Relaxed surfaces of Zn10Al11Cu2TaPd24 (P-3m1)

Miller indices refer to the conventional cell with roughly a = 8.6 Å, c = 10.6 Å. A slab's termination, or an adsorbate's site, needn't be the most stable one. Unless it was free, the lattice is the bulk crystal's, which may come from another functional.

A (01-12) slab (22 Al, 4 Cu, 48 Pd, 2 Ta and 20 Zn atoms), relaxed in r2SCAN with the first 48 atoms held:
96
Lattice="8.6021 0 0 0 18.2567 0 0 0 21.4222" pbc="T T F"
Zn 2.147 3.047 6.112
Zn 6.455 3.047 6.112
Zn 2.165 9.12 6.121
Zn 6.437 9.12 6.121
Zn 2.143 15.221 6.109
Zn 6.459 15.221 6.109
Al 2.156 0.002 6.222
Al 6.446 0.002 6.222
Al 2.117 6.051 6.243
Al 6.485 6.051 6.243
Al 2.106 12.196 6.247
Al 6.496 12.196 6.247
Pd 0 1.515 6.339
Pd 4.301 1.516 6.335
Pd 0 4.553 6.349
Pd 4.301 4.579 6.332
Pd 0 7.583 6.345
Pd 4.301 7.553 6.272
Pd 0 10.634 6.321
Pd 4.301 10.698 6.274
Pd 0 13.709 6.32
Pd 4.301 13.681 6.321
Pd 4.301 16.739 6.338
Pd 0 16.766 6.334
Cu 0 12.195 8.349
Zn 0 0 8.383
Zn 4.301 0 8.383
Pd 2.147 1.511 8.394
Pd 6.455 1.511 8.394
Al 4.301 3.047 8.376
Al 0 3.072 8.393
Pd 2.163 4.552 8.387
Pd 6.439 4.552 8.387
Cu 0 6.061 8.417
Zn 4.301 6.085 8.391
Pd 2.115 7.59 8.372
Pd 6.487 7.59 8.372
Al 0 9.128 8.383
Ta 4.301 9.128 8.383
Pd 2.115 10.667 8.394
Pd 6.487 10.667 8.394
Zn 4.301 12.172 8.375
Pd 2.163 13.705 8.379
Pd 6.439 13.705 8.379
Al 0 15.185 8.373
Al 4.301 15.209 8.389
Pd 2.147 16.745 8.372
Pd 6.455 16.745 8.372
Pd 0 1.49 10.481
Pd 4.301 1.521 10.478
Zn 2.15 3.032 10.505
Zn 6.452 3.032 10.505
Pd 0 4.541 10.494
Pd 4.301 4.555 10.496
Al 2.108 6.07 10.523
Al 6.494 6.07 10.523
Pd 4.301 7.544 10.549
Pd 0 7.612 10.496
Zn 2.164 9.127 10.508
Zn 6.438 9.127 10.508
Pd 0 10.682 10.487
Pd 4.301 10.705 10.534
Al 2.13 12.173 10.541
Al 6.472 12.173 10.541
Pd 0 13.701 10.472
Pd 4.301 13.678 10.491
Zn 2.165 15.217 10.507
Zn 6.437 15.217 10.507
Pd 0 16.726 10.473
Pd 4.301 16.76 10.479
Al 2.161 0.01 10.556
Al 6.441 0.01 10.556
Pd 2.108 1.551 12.578
Pd 6.494 1.551 12.578
Pd 2.161 4.536 12.558
Pd 6.441 4.536 12.558
Pd 2.163 7.611 12.564
Pd 6.439 7.611 12.564
Al 0 9.116 12.634
Pd 2.11 10.618 12.574
Pd 6.492 10.618 12.574
Pd 2.184 13.7 12.575
Pd 6.418 13.7 12.575
Ta 0 15.207 12.622
Pd 2.186 16.732 12.581
Pd 6.416 16.732 12.581
Cu 4.301 0.065 12.663
Al 4.301 2.99 12.677
Al 0 3.054 12.657
Al 4.301 9.185 12.696
Cu 4.301 12.137 12.717
Al 4.301 15.208 12.666
Zn 4.301 6.044 12.814
Zn 0 6.074 12.761
Zn 0 12.222 12.835
Zn 0 18.205 12.842

A (01-12) slab (22 Al, 4 Cu, 48 Pd, 2 Ta and 20 Zn atoms), relaxed in r2SCAN with the first 48 atoms held:
96
Lattice="8.6021 0 0 0 18.2567 0 0 0 21.4222" pbc="T T F"
Zn 0 6.077 6.125
Zn 4.301 6.055 6.088
Zn 0 12.21 6.059
Zn 0 18.21 6.061
Cu 4.301 0.055 6.233
Al 4.301 2.992 6.214
Al 0 3.055 6.232
Al 0 9.115 6.247
Al 4.301 9.185 6.191
Cu 4.301 12.126 6.179
Al 4.301 15.205 6.219
Pd 2.111 1.546 6.33
Pd 6.491 1.546 6.33
Pd 2.162 4.547 6.34
Pd 6.44 4.547 6.34
Pd 2.167 7.606 6.333
Pd 6.435 7.606 6.333
Pd 2.112 10.62 6.328
Pd 6.491 10.62 6.328
Pd 2.181 13.688 6.334
Pd 6.421 13.688 6.334
Ta 0 15.201 6.288
Pd 2.18 16.735 6.33
Pd 6.422 16.735 6.33
Al 2.176 0.004 8.371
Al 6.426 0.004 8.371
Pd 0 1.524 8.401
Pd 4.301 1.527 8.399
Zn 2.151 3.04 8.387
Zn 6.452 3.04 8.387
Pd 0 4.552 8.374
Pd 4.301 4.556 8.372
Al 2.125 6.076 8.402
Al 6.477 6.076 8.402
Pd 0 7.61 8.37
Pd 4.301 7.582 8.356
Zn 2.154 9.12 8.382
Zn 6.448 9.12 8.382
Pd 0 10.653 8.395
Pd 4.301 10.68 8.362
Al 2.151 12.168 8.387
Al 6.452 12.168 8.387
Pd 0 13.656 8.411
Pd 4.301 13.684 8.378
Zn 2.147 15.217 8.391
Zn 6.455 15.217 8.391
Pd 4.301 16.726 8.404
Pd 0 16.754 8.417
Zn 0 0.028 10.533
Zn 4.301 -0.001 10.518
Pd 2.153 1.528 10.488
Pd 6.449 1.528 10.488
Al 4.301 3.041 10.539
Al 0 3.072 10.534
Pd 2.169 4.54 10.48
Pd 6.433 4.54 10.48
Cu 0 6.038 10.481
Zn 4.301 6.098 10.508
Pd 2.117 7.59 10.491
Pd 6.485 7.59 10.491
Al 0 9.132 10.541
Pd 2.124 10.666 10.491
Pd 6.478 10.666 10.491
Cu 0 12.191 10.532
Zn 4.301 12.16 10.527
Pd 2.163 13.708 10.488
Pd 6.439 13.708 10.488
Al 4.301 15.216 10.537
Pd 2.137 16.741 10.487
Pd 6.465 16.741 10.487
Ta 4.301 9.127 10.605
Al 0 15.183 10.561
Pd 0 7.573 12.547
Pd 0 1.521 12.58
Pd 4.301 1.51 12.57
Pd 0 4.55 12.563
Pd 4.301 4.582 12.563
Al 2.114 6.044 12.638
Al 6.489 6.044 12.638
Pd 0 10.644 12.58
Al 2.106 12.204 12.642
Al 6.496 12.204 12.642
Pd 0 13.698 12.581
Pd 4.301 13.68 12.577
Pd 4.301 16.746 12.565
Pd 0 16.775 12.567
Al 2.156 0.001 12.664
Al 6.446 0.001 12.664
Pd 4.301 7.539 12.664
Pd 4.301 10.711 12.665
Zn 2.15 3.05 12.788
Zn 6.452 3.05 12.788
Zn 2.154 9.115 12.781
Zn 6.448 9.115 12.781
Zn 2.142 15.222 12.777
Zn 6.46 15.222 12.777

A (01-12) slab with H added as an adsorbate (22 Al, 4 Cu, 1 H, 48 Pd, 2 Ta and 20 Zn atoms), relaxed in r2SCAN with the first 48 atoms held:
97
Lattice="8.6021 0 0 0 18.2567 0 0 0 21.4222" pbc="T T F"
Zn 0 6.077 6.125
Zn 4.301 6.055 6.088
Zn 0 12.21 6.059
Zn 0 18.21 6.061
Cu 4.301 0.055 6.233
Al 4.301 2.992 6.214
Al 0 3.055 6.232
Al 0 9.115 6.247
Al 4.301 9.185 6.191
Cu 4.301 12.126 6.179
Al 4.301 15.205 6.219
Pd 2.111 1.546 6.33
Pd 6.491 1.546 6.33
Pd 2.162 4.547 6.34
Pd 6.44 4.547 6.34
Pd 2.167 7.606 6.333
Pd 6.435 7.606 6.333
Pd 2.112 10.62 6.328
Pd 6.491 10.62 6.328
Pd 2.181 13.688 6.334
Pd 6.421 13.688 6.334
Ta 0 15.201 6.288
Pd 2.18 16.735 6.33
Pd 6.422 16.735 6.33
Al 2.176 0.004 8.371
Al 6.426 0.004 8.371
Pd 0 1.524 8.401
Pd 4.301 1.527 8.399
Zn 2.151 3.04 8.387
Zn 6.452 3.04 8.387
Pd 0 4.552 8.374
Pd 4.301 4.556 8.372
Al 2.125 6.076 8.402
Al 6.477 6.076 8.402
Pd 0 7.61 8.37
Pd 4.301 7.582 8.356
Zn 2.154 9.12 8.382
Zn 6.448 9.12 8.382
Pd 0 10.653 8.395
Pd 4.301 10.68 8.362
Al 2.151 12.168 8.387
Al 6.452 12.168 8.387
Pd 0 13.656 8.411
Pd 4.301 13.684 8.378
Zn 2.147 15.217 8.391
Zn 6.455 15.217 8.391
Pd 4.301 16.726 8.404
Pd 0 16.754 8.417
Zn 0.003 0.028 10.527
Pd 2.155 1.521 10.487
Pd 6.452 1.519 10.486
Al 4.303 3.033 10.528
Al 0.002 3.067 10.532
Pd 2.162 4.533 10.47
Pd 6.444 4.532 10.47
Cu 0.002 6.07 10.5
Zn 4.301 6.088 10.496
Pd 2.119 7.597 10.505
Pd 6.484 7.593 10.491
Al 0 9.128 10.504
Pd 2.125 10.659 10.505
Pd 6.48 10.664 10.492
Zn 4.302 12.175 10.515
Pd 2.16 13.718 10.479
Pd 6.448 13.718 10.48
Al 4.304 15.225 10.526
Pd 2.138 16.743 10.484
Pd 6.469 16.744 10.484
Zn 4.303 18.252 10.51
Ta 4.308 9.127 10.622
Cu 0.003 12.172 10.553
Al 0.002 15.189 10.56
Pd 4.307 4.556 12.548
Pd 0.005 1.523 12.572
Pd 4.306 1.505 12.565
Pd 0.004 4.568 12.552
Al 2.127 6.03 12.621
Al 6.494 6.034 12.61
Pd 0.022 7.628 12.588
Pd 0.028 10.585 12.611
Al 2.117 12.223 12.625
Al 6.506 12.214 12.616
Pd 0.004 13.693 12.576
Pd 4.308 13.71 12.563
Pd 4.307 16.749 12.559
Pd 0.006 16.787 12.563
Al 2.167 0 12.666
Al 6.447 0.001 12.666
Pd 4.312 7.497 12.657
Pd 4.311 10.757 12.659
Zn 2.151 3.046 12.774
Zn 6.462 3.045 12.773
Zn 2.233 9.118 12.758
Zn 6.391 9.122 12.765
Zn 2.141 15.232 12.771
Zn 6.473 15.233 12.771
H 8.199 9.095 13.589

A (01-12) slab with H added as an adsorbate (22 Al, 4 Cu, 1 H, 48 Pd, 2 Ta and 20 Zn atoms), relaxed in r2SCAN with the first 48 atoms held:
97
Lattice="8.6021 0 0 0 18.2567 0 0 0 21.4222" pbc="T T F"
Zn 2.147 3.047 6.112
Zn 6.455 3.047 6.112
Zn 2.165 9.12 6.121
Zn 6.437 9.12 6.121
Zn 2.143 15.221 6.109
Zn 6.459 15.221 6.109
Al 2.156 0.002 6.222
Al 6.446 0.002 6.222
Al 2.117 6.051 6.243
Al 6.485 6.051 6.243
Al 2.106 12.196 6.247
Al 6.496 12.196 6.247
Pd 0 1.515 6.339
Pd 4.301 1.516 6.335
Pd 0 4.553 6.349
Pd 4.301 4.579 6.332
Pd 0 7.583 6.345
Pd 4.301 7.553 6.272
Pd 0 10.634 6.321
Pd 4.301 10.698 6.274
Pd 0 13.709 6.32
Pd 4.301 13.681 6.321
Pd 4.301 16.739 6.338
Pd 0 16.766 6.334
Cu 0 12.195 8.349
Zn 0 0 8.383
Zn 4.301 0 8.383
Pd 2.147 1.511 8.394
Pd 6.455 1.511 8.394
Al 4.301 3.047 8.376
Al 0 3.072 8.393
Pd 2.163 4.552 8.387
Pd 6.439 4.552 8.387
Cu 0 6.061 8.417
Zn 4.301 6.085 8.391
Pd 2.115 7.59 8.372
Pd 6.487 7.59 8.372
Al 0 9.128 8.383
Ta 4.301 9.128 8.383
Pd 2.115 10.667 8.394
Pd 6.487 10.667 8.394
Zn 4.301 12.172 8.375
Pd 2.163 13.705 8.379
Pd 6.439 13.705 8.379
Al 0 15.185 8.373
Al 4.301 15.209 8.389
Pd 2.147 16.745 8.372
Pd 6.455 16.745 8.372
Al 2.157 0.007 10.517
Pd 4.295 1.516 10.472
Pd 8.597 1.487 10.487
Zn 2.141 3.011 10.518
Zn 6.442 3.035 10.499
Pd 8.594 4.546 10.489
Pd 4.285 4.559 10.491
Al 2.097 6.07 10.525
Al 6.485 6.075 10.521
Pd 4.29 7.548 10.548
Pd 8.593 7.615 10.492
Zn 2.153 9.127 10.507
Zn 6.43 9.126 10.508
Pd 4.291 10.703 10.535
Pd 8.594 10.678 10.485
Al 2.12 12.169 10.543
Al 6.463 12.162 10.532
Pd 4.286 13.67 10.491
Pd 8.592 13.694 10.465
Zn 2.156 15.228 10.52
Zn 6.426 15.212 10.501
Pd 0 16.731 10.49
Pd 4.294 16.759 10.471
Al 6.415 0.01 10.572
Pd 6.421 4.547 12.549
Pd 2.055 1.493 12.608
Pd 6.453 1.565 12.571
Al 8.571 3.058 12.643
Pd 2.144 4.517 12.555
Pd 2.146 7.611 12.562
Pd 6.421 7.608 12.564
Al 8.582 9.109 12.637
Pd 2.09 10.614 12.576
Pd 6.475 10.614 12.574
Pd 2.166 13.704 12.581
Pd 6.386 13.677 12.566
Al 4.272 15.209 12.648
Ta 8.563 15.164 12.619
Pd 6.389 16.706 12.576
Pd 2.126 16.759 12.599
Cu 4.276 0.055 12.706
Al 4.275 2.99 12.657
Zn 8.587 6.08 12.746
Al 4.284 9.181 12.69
Cu 4.274 12.122 12.722
Zn 4.279 6.045 12.808
Zn 8.582 12.199 12.837
Zn 8.502 18.215 12.795
H 2.72 0.002 13.53

A (01-12) slab with H added as an adsorbate (22 Al, 4 Cu, 1 H, 48 Pd, 2 Ta and 20 Zn atoms), relaxed in r2SCAN with the first 48 atoms held:
97
Lattice="8.6021 0 0 0 18.2567 0 0 0 21.4222" pbc="T T F"
Zn 2.147 3.047 6.112
Zn 6.455 3.047 6.112
Zn 2.165 9.12 6.121
Zn 6.437 9.12 6.121
Zn 2.143 15.221 6.109
Zn 6.459 15.221 6.109
Al 2.156 0.002 6.222
Al 6.446 0.002 6.222
Al 2.117 6.051 6.243
Al 6.485 6.051 6.243
Al 2.106 12.196 6.247
Al 6.496 12.196 6.247
Pd 0 1.515 6.339
Pd 4.301 1.516 6.335
Pd 0 4.553 6.349
Pd 4.301 4.579 6.332
Pd 0 7.583 6.345
Pd 4.301 7.553 6.272
Pd 0 10.634 6.321
Pd 4.301 10.698 6.274
Pd 0 13.709 6.32
Pd 4.301 13.681 6.321
Pd 4.301 16.739 6.338
Pd 0 16.766 6.334
Cu 0 12.195 8.349
Zn 0 0 8.383
Zn 4.301 0 8.383
Pd 2.147 1.511 8.394
Pd 6.455 1.511 8.394
Al 4.301 3.047 8.376
Al 0 3.072 8.393
Pd 2.163 4.552 8.387
Pd 6.439 4.552 8.387
Cu 0 6.061 8.417
Zn 4.301 6.085 8.391
Pd 2.115 7.59 8.372
Pd 6.487 7.59 8.372
Al 0 9.128 8.383
Ta 4.301 9.128 8.383
Pd 2.115 10.667 8.394
Pd 6.487 10.667 8.394
Zn 4.301 12.172 8.375
Pd 2.163 13.705 8.379
Pd 6.439 13.705 8.379
Al 0 15.185 8.373
Al 4.301 15.209 8.389
Pd 2.147 16.745 8.372
Pd 6.455 16.745 8.372
Al 2.158 0.008 10.54
Al 6.444 0.008 10.54
Pd 0 1.519 10.468
Pd 4.301 1.512 10.475
Zn 2.157 3.036 10.499
Zn 6.445 3.036 10.499
Pd 0 4.546 10.498
Pd 4.301 4.558 10.498
Al 2.11 6.07 10.521
Al 6.492 6.07 10.521
Pd 0 7.607 10.496
Zn 2.169 9.12 10.501
Zn 6.433 9.12 10.501
Pd 0 10.651 10.474
Pd 4.301 10.713 10.532
Al 2.12 12.172 10.527
Al 6.482 12.172 10.527
Pd 0 13.687 10.478
Pd 4.301 13.683 10.489
Zn 2.138 15.22 10.504
Zn 6.464 15.22 10.504
Pd 0 16.748 10.479
Pd 4.301 16.747 10.47
Pd 4.301 7.545 10.55
Pd 2.169 13.699 12.549
Pd 6.433 13.699 12.549
Pd 2.114 1.554 12.561
Pd 6.488 1.554 12.561
Pd 2.16 4.537 12.555
Pd 6.442 4.537 12.555
Pd 2.16 7.606 12.561
Pd 6.442 7.606 12.561
Al 0 9.114 12.643
Pd 2.117 10.611 12.559
Pd 6.485 10.611 12.559
Pd 2.17 16.734 12.556
Pd 6.432 16.734 12.556
Cu 4.301 0.045 12.656
Al 0 3.045 12.661
Al 4.301 2.986 12.671
Al 4.301 9.18 12.682
Cu 4.301 12.151 12.712
Al 4.301 15.212 12.65
Zn 4.301 6.047 12.814
Zn 0 6.079 12.765
Zn 0 12.184 12.77
Ta 0 15.215 12.843
Zn 0 18.236 12.797
H 0 15.19 14.608

A (01-12) slab with N added as an adsorbate (22 Al, 4 Cu, 1 N, 48 Pd, 2 Ta and 20 Zn atoms), relaxed in r2SCAN with the first 48 atoms held:
97
Lattice="8.6021 0 0 0 18.2567 0 0 0 21.4222" pbc="T T F"
Zn 2.147 3.047 6.112
Zn 6.455 3.047 6.112
Zn 2.165 9.12 6.121
Zn 6.437 9.12 6.121
Zn 2.143 15.221 6.109
Zn 6.459 15.221 6.109
Al 2.156 0.002 6.222
Al 6.446 0.002 6.222
Al 2.117 6.051 6.243
Al 6.485 6.051 6.243
Al 2.106 12.196 6.247
Al 6.496 12.196 6.247
Pd 0 1.515 6.339
Pd 4.301 1.516 6.335
Pd 0 4.553 6.349
Pd 4.301 4.579 6.332
Pd 0 7.583 6.345
Pd 4.301 7.553 6.272
Pd 0 10.634 6.321
Pd 4.301 10.698 6.274
Pd 0 13.709 6.32
Pd 4.301 13.681 6.321
Pd 4.301 16.739 6.338
Pd 0 16.766 6.334
Cu 0 12.195 8.349
Zn 0 0 8.383
Zn 4.301 0 8.383
Pd 2.147 1.511 8.394
Pd 6.455 1.511 8.394
Al 4.301 3.047 8.376
Al 0 3.072 8.393
Pd 2.163 4.552 8.387
Pd 6.439 4.552 8.387
Cu 0 6.061 8.417
Zn 4.301 6.085 8.391
Pd 2.115 7.59 8.372
Pd 6.487 7.59 8.372
Al 0 9.128 8.383
Ta 4.301 9.128 8.383
Pd 2.115 10.667 8.394
Pd 6.487 10.667 8.394
Zn 4.301 12.172 8.375
Pd 2.163 13.705 8.379
Pd 6.439 13.705 8.379
Al 0 15.185 8.373
Al 4.301 15.209 8.389
Pd 2.147 16.745 8.372
Pd 6.455 16.745 8.372
Pd 0.017 16.762 10.448
Al 2.167 0.026 10.529
Al 6.442 0.009 10.548
Pd 0.006 1.502 10.48
Pd 4.31 1.535 10.464
Zn 2.158 3.032 10.497
Zn 6.462 3.031 10.499
Pd 0.012 4.537 10.496
Pd 4.313 4.551 10.501
Al 2.123 6.06 10.514
Al 6.508 6.059 10.511
Pd 4.319 7.528 10.541
Pd 0.017 7.605 10.497
Zn 2.178 9.104 10.489
Zn 6.464 9.102 10.484
Pd 0.033 10.707 10.542
Pd 4.326 10.684 10.523
Al 6.501 12.162 10.545
Pd 4.302 13.663 10.498
Pd 8.582 13.737 10.461
Zn 2.148 15.197 10.544
Zn 6.458 15.254 10.508
Pd 4.296 16.768 10.464
Al 2.135 12.191 10.551
Pd 2.181 10.545 12.547
Pd 6.354 13.744 12.534
Pd 2.194 16.795 12.543
Cu 4.322 0.092 12.643
Pd 2.128 1.564 12.569
Pd 6.516 1.554 12.57
Pd 2.188 4.527 12.555
Pd 6.459 4.524 12.556
Pd 2.19 7.569 12.556
Pd 6.476 7.565 12.551
Pd 6.529 10.531 12.555
Pd 2.418 13.663 12.626
Al 4.335 15.288 12.606
Pd 6.429 16.77 12.594
Al 4.323 2.982 12.684
Al 0.021 3.055 12.67
Al 0.049 9.075 12.653
Al 4.345 9.121 12.683
Cu 4.395 12.037 12.698
Zn 4.331 6.035 12.822
Zn 0.028 6.057 12.767
Ta 0.05 15.174 12.783
Zn 0.013 18.24 12.83
Zn 0.005 12.095 12.877
N 0.556 13.736 13.784

A (01-12) slab with N added as an adsorbate (22 Al, 4 Cu, 1 N, 48 Pd, 2 Ta and 20 Zn atoms), relaxed in r2SCAN with the first 48 atoms held:
97
Lattice="8.6021 0 0 0 18.2567 0 0 0 21.4222" pbc="T T F"
Zn 2.147 3.047 6.112
Zn 6.455 3.047 6.112
Zn 2.165 9.12 6.121
Zn 6.437 9.12 6.121
Zn 2.143 15.221 6.109
Zn 6.459 15.221 6.109
Al 2.156 0.002 6.222
Al 6.446 0.002 6.222
Al 2.117 6.051 6.243
Al 6.485 6.051 6.243
Al 2.106 12.196 6.247
Al 6.496 12.196 6.247
Pd 0 1.515 6.339
Pd 4.301 1.516 6.335
Pd 0 4.553 6.349
Pd 4.301 4.579 6.332
Pd 0 7.583 6.345
Pd 4.301 7.553 6.272
Pd 0 10.634 6.321
Pd 4.301 10.698 6.274
Pd 0 13.709 6.32
Pd 4.301 13.681 6.321
Pd 4.301 16.739 6.338
Pd 0 16.766 6.334
Cu 0 12.195 8.349
Zn 0 0 8.383
Zn 4.301 0 8.383
Pd 2.147 1.511 8.394
Pd 6.455 1.511 8.394
Al 4.301 3.047 8.376
Al 0 3.072 8.393
Pd 2.163 4.552 8.387
Pd 6.439 4.552 8.387
Cu 0 6.061 8.417
Zn 4.301 6.085 8.391
Pd 2.115 7.59 8.372
Pd 6.487 7.59 8.372
Al 0 9.128 8.383
Ta 4.301 9.128 8.383
Pd 2.115 10.667 8.394
Pd 6.487 10.667 8.394
Zn 4.301 12.172 8.375
Pd 2.163 13.705 8.379
Pd 6.439 13.705 8.379
Al 0 15.185 8.373
Al 4.301 15.209 8.389
Pd 2.147 16.745 8.372
Pd 6.455 16.745 8.372
Pd 0.021 13.677 10.444
Pd 0.03 1.47 10.531
Pd 4.323 1.552 10.459
Zn 2.165 3.058 10.488
Zn 6.475 3.058 10.484
Pd 0.017 4.546 10.498
Pd 4.317 4.584 10.492
Al 2.124 6.086 10.516
Al 6.507 6.085 10.513
Pd 0.013 7.612 10.494
Zn 2.169 9.125 10.5
Zn 6.454 9.124 10.5
Pd 0.006 10.667 10.484
Pd 4.314 10.686 10.53
Al 2.132 12.154 10.518
Al 6.483 12.172 10.535
Pd 4.298 13.657 10.481
Zn 2.15 15.238 10.542
Zn 6.458 15.183 10.511
Pd 8.581 16.693 10.46
Pd 4.301 16.766 10.485
Al 2.172 -0.001 10.564
Al 6.462 0.021 10.558
Pd 4.315 7.561 10.553
Pd 2.182 1.624 12.55
Pd 6.477 4.582 12.547
Pd 2.197 13.637 12.541
Pd 6.359 16.689 12.542
Cu 4.385 0.145 12.621
Pd 6.524 1.632 12.557
Pd 2.187 4.582 12.551
Pd 2.187 7.623 12.564
Pd 6.46 7.623 12.565
Al 0.021 9.105 12.65
Pd 2.13 10.602 12.568
Pd 6.513 10.609 12.567
Pd 6.426 13.661 12.59
Al 4.334 15.142 12.614
Pd 2.402 16.767 12.625
Al 0.047 3.085 12.677
Al 4.343 3.057 12.667
Al 4.323 9.184 12.704
Cu 4.321 12.101 12.711
Zn 0.027 6.103 12.769
Zn 4.331 6.069 12.828
Zn 0.012 12.179 12.804
Ta 0.046 15.228 12.779
Zn 0.005 0.1 12.9
N 0.529 16.693 13.76

A (01-12) slab with N added as an adsorbate (22 Al, 4 Cu, 1 N, 48 Pd, 2 Ta and 20 Zn atoms), relaxed in r2SCAN with the first 48 atoms held:
97
Lattice="8.6021 0 0 0 18.2567 0 0 0 21.4222" pbc="T T F"
Zn 2.147 3.047 6.112
Zn 6.455 3.047 6.112
Zn 2.165 9.12 6.121
Zn 6.437 9.12 6.121
Zn 2.143 15.221 6.109
Zn 6.459 15.221 6.109
Al 2.156 0.002 6.222
Al 6.446 0.002 6.222
Al 2.117 6.051 6.243
Al 6.485 6.051 6.243
Al 2.106 12.196 6.247
Al 6.496 12.196 6.247
Pd 0 1.515 6.339
Pd 4.301 1.516 6.335
Pd 0 4.553 6.349
Pd 4.301 4.579 6.332
Pd 0 7.583 6.345
Pd 4.301 7.553 6.272
Pd 0 10.634 6.321
Pd 4.301 10.698 6.274
Pd 0 13.709 6.32
Pd 4.301 13.681 6.321
Pd 4.301 16.739 6.338
Pd 0 16.766 6.334
Cu 0 12.195 8.349
Zn 0 0 8.383
Zn 4.301 0 8.383
Pd 2.147 1.511 8.394
Pd 6.455 1.511 8.394
Al 4.301 3.047 8.376
Al 0 3.072 8.393
Pd 2.163 4.552 8.387
Pd 6.439 4.552 8.387
Cu 0 6.061 8.417
Zn 4.301 6.085 8.391
Pd 2.115 7.59 8.372
Pd 6.487 7.59 8.372
Al 0 9.128 8.383
Ta 4.301 9.128 8.383
Pd 2.115 10.667 8.394
Pd 6.487 10.667 8.394
Zn 4.301 12.172 8.375
Pd 2.163 13.705 8.379
Pd 6.439 13.705 8.379
Al 0 15.185 8.373
Al 4.301 15.209 8.389
Pd 2.147 16.745 8.372
Pd 6.455 16.745 8.372
Pd 0 16.765 10.426
Al 2.165 0.02 10.541
Al 6.437 0.02 10.541
Pd 0 1.502 10.482
Pd 4.301 1.538 10.461
Zn 2.149 3.033 10.498
Zn 6.453 3.033 10.498
Pd 0 4.539 10.495
Pd 4.301 4.553 10.501
Al 2.108 6.058 10.512
Al 6.494 6.058 10.512
Pd 4.301 7.527 10.54
Pd 0 7.605 10.499
Zn 2.157 9.097 10.481
Zn 6.445 9.097 10.481
Pd 0 10.702 10.535
Pd 4.301 10.683 10.529
Al 2.112 12.177 10.549
Al 6.49 12.177 10.549
Pd 4.301 13.653 10.517
Pd 0 13.752 10.451
Zn 2.152 15.227 10.535
Zn 6.45 15.227 10.535
Pd 4.301 16.768 10.473
Pd 2.152 10.525 12.543
Pd 6.45 10.525 12.543
Cu 4.301 0.12 12.646
Pd 2.105 1.566 12.572
Pd 6.497 1.566 12.572
Pd 2.167 4.528 12.556
Pd 6.435 4.528 12.556
Pd 2.155 7.563 12.554
Pd 6.448 7.563 12.554
Pd 2.264 13.699 12.594
Pd 6.338 13.699 12.594
Al 4.301 15.236 12.609
Pd 2.204 16.794 12.578
Pd 6.398 16.794 12.578
Al 4.301 2.986 12.684
Al 0 3.063 12.672
Al 0 9.075 12.655
Al 4.301 9.1 12.69
Cu 4.301 12.071 12.7
Zn 4.301 6.036 12.826
Zn 0 6.053 12.772
Ta 0 15.288 12.752
Zn 0 0.006 12.853
Zn 0 11.979 12.895
N 0 13.727 13.691

A (11-20) slab (22 Al, 4 Cu, 48 Pd, 2 Ta and 20 Zn atoms), relaxed in r2SCAN with the first 48 atoms held:
96
Lattice="10.5507 0 0 0 14.8993 0 0 0 21.3874" pbc="T T F"
Zn 3.519 1.219 6.135
Zn 10.54 3.708 6.119
Zn 7.027 6.21 6.117
Zn 3.524 8.689 6.117
Zn 0.011 11.191 6.119
Zn 7.031 13.68 6.135
Al 8.809 1.261 6.21
Al 5.256 3.777 6.242
Al 5.295 11.123 6.242
Al 1.742 13.638 6.21
Pd 0.875 1.225 6.341
Pd 6.169 1.296 6.275
Pd 2.625 3.722 6.318
Pd 7.899 3.719 6.333
Al 1.783 6.198 6.27
Pd 9.68 6.211 6.337
Pd 0.871 8.689 6.337
Al 8.767 8.701 6.27
Pd 2.651 11.18 6.333
Pd 7.926 11.177 6.318
Pd 4.381 13.603 6.275
Pd 9.675 13.674 6.341
Pd 4.382 6.211 6.355
Pd 6.169 8.689 6.355
Zn 0 0 8.386
Pd 2.6 0 8.386
Ta 5.275 0 8.386
Pd 7.95 0 8.386
Al 1.767 2.513 8.386
Pd 4.395 2.525 8.386
Zn 7.041 2.479 8.386
Pd 9.686 2.479 8.386
Pd 0.864 4.966 8.386
Cu 3.475 4.966 8.386
Pd 6.144 4.966 8.386
Al 8.784 4.966 8.386
Zn 0 7.45 8.386
Al 5.275 7.45 8.386
Pd 7.923 7.435 8.386
Pd 2.627 7.464 8.386
Al 1.766 9.933 8.386
Pd 4.406 9.933 8.386
Cu 7.075 9.933 8.386
Pd 9.687 9.933 8.386
Pd 0.864 12.42 8.386
Zn 3.51 12.42 8.386
Pd 6.155 12.375 8.386
Al 8.783 12.387 8.386
Pd 0.875 1.239 10.477
Zn 3.53 1.243 10.502
Pd 6.186 1.283 10.549
Zn 0.012 3.733 10.505
Pd 2.644 3.741 10.501
Al 5.264 3.736 10.54
Pd 7.923 3.718 10.484
Al 1.781 6.188 10.498
Pd 4.403 6.218 10.477
Zn 7.054 6.194 10.506
Pd 9.695 6.226 10.497
Pd 0.855 8.674 10.497
Zn 3.497 8.705 10.506
Pd 6.148 8.681 10.477
Al 8.77 8.711 10.498
Pd 2.628 11.181 10.484
Al 5.286 11.163 10.54
Pd 7.907 11.158 10.501
Zn 10.539 11.167 10.505
Pd 4.364 13.616 10.549
Zn 7.02 13.656 10.502
Pd 9.675 13.661 10.477
Al 8.797 1.247 10.575
Al 1.754 13.653 10.575
Pd 2.638 0.066 12.571
Al 1.779 2.509 12.648
Pd 4.388 2.486 12.571
Pd 9.736 2.509 12.566
Pd 0.884 4.983 12.565
Pd 6.185 4.956 12.577
Ta 5.275 7.45 12.621
Pd 7.945 7.428 12.561
Pd 2.605 7.471 12.561
Pd 4.365 9.943 12.577
Pd 9.667 9.916 12.565
Pd 0.815 12.39 12.566
Pd 6.163 12.413 12.571
Al 8.772 12.39 12.648
Pd 7.912 14.833 12.571
Zn 0 0 12.741
Al 5.275 0 12.699
Cu 7.083 2.469 12.704
Al 8.797 4.919 12.661
Al 1.754 9.98 12.661
Cu 3.468 12.431 12.704
Zn 3.537 5.006 12.837
Zn 0 7.45 12.819
Zn 7.014 9.894 12.837
